Relaxed crystal structures

Li2MnV(PO4)2F2 (P-1), relaxed in r2SCAN+U:
{"group": "P-1", "cell": {"a": 5.18, "b": 5.229, "c": 7.31, "alpha": 109.87, "beta": 104.66, "gamma": 98.18}, "sites": [["Li", "2i", 0.4147, 0.0679, 0.6843], ["Mn", "1a", 0, 0, 0], ["V", "1h", 0.5, 0.5, 0.5], ["P", "2i", 0.0484, 0.3718, 0.7361], ["O", "2i", 0.1334, 0.6748, 0.8925], ["O", "2i", 0.1432, 0.1699, 0.838], ["O", "2i", 0.2077, 0.336, 0.5814], ["O", "2i", 0.2647, 0.7274, 0.3794], ["F", "2i", 0.3875, 0.1761, 0.2457]]}

MgNiMn3O8 (Pmn21), relaxed in r2SCAN+U:
{"group": "Pmn2_1", "cell": {"a": 5.748, "b": 4.902, "c": 9.276}, "sites": [["Mg", "2a", 0, 0.6753, 0.945], ["Ni", "2a", 0, 0.6762, 0.3462], ["Mn", "2a", 0, 0.3198, 0.6263], ["Mn", "4b", 0.2403, 0.1727, 0.1285], ["O", "2a", 0, 0.0485, 0.0151], ["O", "2a", 0, -0.012, 0.5193], ["O", "2a", 0, 0.3193, 0.2368], ["O", "2a", 0, 0.6533, 0.734], ["O", "4b", 0.2799, 0.4885, 0.008], ["O", "4b", 0.262, 0.85, 0.2326]]}
